Relaxed crystal structures

Zr4Ni3Rh (Pmm2), relaxed in r2SCAN:
{"group": "Pmm2", "cell": {"a": 3.306, "b": 4.093, "c": 10.048}, "sites": [["Zr", "1a", 0, 0, 0], ["Zr", "1b", 0, 0.5, 0.285], ["Zr", "1c", 0.5, 0, 0.5031], ["Zr", "1d", 0.5, 0.5, 0.7767], ["Ni", "1a", 0, 0, 0.7216], ["Ni", "1b", 0, 0.5, 0.5585], ["Ni", "1c", 0.5, 0, 0.2344], ["Rh", "1d", 0.5, 0.5, 0.0536]]}

Ni3RhGa4 (R3), relaxed in r2SCAN:
{"group": "R3", "cell": {"a": 6.583, "c": 8.161}, "sites": [["Ni", "9b", 0.0249, 0.7682, 0], ["Rh", "3a", 0, 0, 0.5216], ["Ga", "3a", 0, 0, 0.22], ["Ga", "9b", 0.1063, 0.4003, 0.4338]]}

Ni3RhGa4 (P4/mmm), relaxed in r2SCAN:
{"group": "P4/mmm", "cell": {"a": 2.927, "c": 11.518}, "sites": [["Ni", "1a", 0, 0, 0], ["Ni", "2g", 0, 0, 0.2448], ["Rh", "1b", 0, 0, 0.5], ["Ga", "2h", 0.5, 0.5, 0.1218], ["Ga", "2h", 0.5, 0.5, 0.3644]]}

Ni3RhGa4 (P4/mmm), relaxed in PBEsol:
{"group": "P4/mmm", "cell": {"a": 2.92, "c": 11.508}, "sites": [["Ni", "1a", 0, 0, 0], ["Ni", "2g", 0, 0, 0.2446], ["Rh", "1b", 0, 0, 0.5], ["Ga", "2h", 0.5, 0.5, 0.1217], ["Ga", "2h", 0.5, 0.5, 0.3647]]}

Ni3RhGa4 (R3), relaxed in PBEsol:
{"group": "R3", "cell": {"a": 6.571, "c": 8.128}, "sites": [["Ni", "9b", 0.0253, 0.7681, 0], ["Rh", "3a", 0, 0, 0.5226], ["Ga", "3a", 0, 0, 0.2204], ["Ga", "9b", 0.1061, 0.3996, 0.4337]]}

Sc4Ni3Ga (R-3m), relaxed in r2SCAN:
{"group": "R-3m", "cell": {"a": 4.523, "c": 22.158}, "sites": [["Sc", "6c", 0, 0, 0.12], ["Sc", "6c", 0, 0, 0.371], ["Ni", "3a", 0, 0, 0], ["Ni", "6c", 0, 0, 0.2465], ["Ga", "3b", 0, 0, 0.5]]}

Ti4Ni3Ga (R-3m), relaxed in r2SCAN:
{"group": "R-3m", "cell": {"a": 4.303, "c": 20.935}, "sites": [["Ti", "6c", 0, 0, 0.117], ["Ti", "6c", 0, 0, 0.3686], ["Ni", "3a", 0, 0, 0], ["Ni", "6c", 0, 0, 0.2358], ["Ga", "3b", 0, 0, 0.5]]}

Sc4Ni3Ga (Im-3m), relaxed in r2SCAN:
{"group": "Im-3m", "cell": {"a": 6.399}, "sites": [["Sc", "8c", 0.25, 0.25, 0.25], ["Ni", "6b", 0, 0.5, 0.5], ["Ga", "2a", 0, 0, 0]]}
